Relaxed structures from a DFT study of an adlayer of SiH3 on Rh(211)

They can include metastable forms and reference structures, such as a clean host or a free molecule. Learned potentials proposed many of the starting structures, and made any amorphous part.

A slab (H18Rh72Si6), relaxed in rev-vdW-DF2 with the first 36 atoms held:
96
Lattice="10.4379 0 0 -2.0876 10.227 0 0 0 25" pbc="T T F"
Rh 9.394 0.852 6
Rh 7.307 2.557 6
Rh 5.219 4.261 6
Rh 3.131 5.966 6
Rh 1.044 7.67 6
Rh -1.044 9.375 6
Rh 3.479 0 6.778
Rh 1.392 1.704 6.778
Rh -0.696 3.409 6.778
Rh 7.654 5.114 6.778
Rh 5.567 6.818 6.778
Rh 3.479 8.523 6.778
Rh 5.915 0.852 7.556
Rh 3.827 2.557 7.556
Rh 1.74 4.261 7.556
Rh -0.348 5.966 7.556
Rh 8.002 7.67 7.556
Rh 5.915 9.375 7.556
Rh 0 0 8.334
Rh 8.35 1.704 8.334
Rh 6.263 3.409 8.334
Rh 4.175 5.114 8.334
Rh 2.088 6.818 8.334
Rh 0 8.523 8.334
Rh 2.436 0.852 9.112
Rh 0.348 2.557 9.112
Rh 8.698 4.261 9.112
Rh 6.611 5.966 9.112
Rh 4.523 7.67 9.112
Rh 2.436 9.375 9.112
Rh 6.959 0 9.89
Rh 4.871 1.704 9.89
Rh 2.783 3.409 9.89
Rh 0.696 5.114 9.89
Rh -1.392 6.818 9.89
Rh 6.959 8.523 9.89
Rh 9.379 0.834 10.586
Rh 7.299 2.547 10.63
Rh 5.204 4.243 10.586
Rh 3.124 5.956 10.63
Rh 1.029 7.652 10.586
Rh -1.052 9.365 10.63
Rh 3.467 0.017 11.418
Rh 1.41 1.696 11.418
Rh 9.73 3.425 11.418
Rh 7.674 5.105 11.418
Rh 5.555 6.835 11.418
Rh 3.498 8.514 11.418
Rh 5.913 0.85 12.229
Rh 1.738 4.259 12.229
Rh 8.001 7.668 12.229
Rh 3.825 2.554 12.262
Rh -0.35 5.963 12.262
Rh 5.912 9.371 12.262
Rh 10.412 0.025 12.929
Rh 8.38 1.684 12.929
Rh 6.236 3.434 12.929
Rh 4.206 5.093 12.928
Rh 2.062 6.844 12.928
Rh 0.03 8.502 12.929
Rh 0.32 2.523 13.685
Rh 6.583 5.932 13.685
Rh 2.408 9.341 13.685
Rh 2.432 0.847 13.881
Rh 8.694 4.256 13.88
Rh 4.519 7.665 13.883
Rh 7.085 0.092 14.812
Rh 4.935 1.845 14.81
Si 7.237 2.472 14.819
Rh 2.91 3.502 14.811
Rh 0.761 5.256 14.809
Si 3.063 5.882 14.819
Rh -1.266 6.91 14.811
Rh 7.024 8.665 14.81
Si -1.112 9.29 14.819
H 1.893 0.189 15.546
H 8.151 3.598 15.547
H 3.983 7.014 15.544
H 7.965 1.011 15.823
H 5.653 2.896 15.819
Si 0.805 3.116 15.794
H 3.791 4.423 15.821
H 1.481 6.309 15.816
Si 7.065 6.525 15.795
H -0.385 7.828 15.822
H 7.746 9.715 15.818
Si 2.892 9.931 15.795
H 4.347 1.381 16.262
H 2.581 2.829 16.262
H 0.17 4.797 16.26
H 8.836 6.236 16.261
H 6.436 8.208 16.264
H 4.666 9.649 16.264
H 0.364 2.575 17.122
H 6.623 5.986 17.123
H 2.452 9.39 17.124
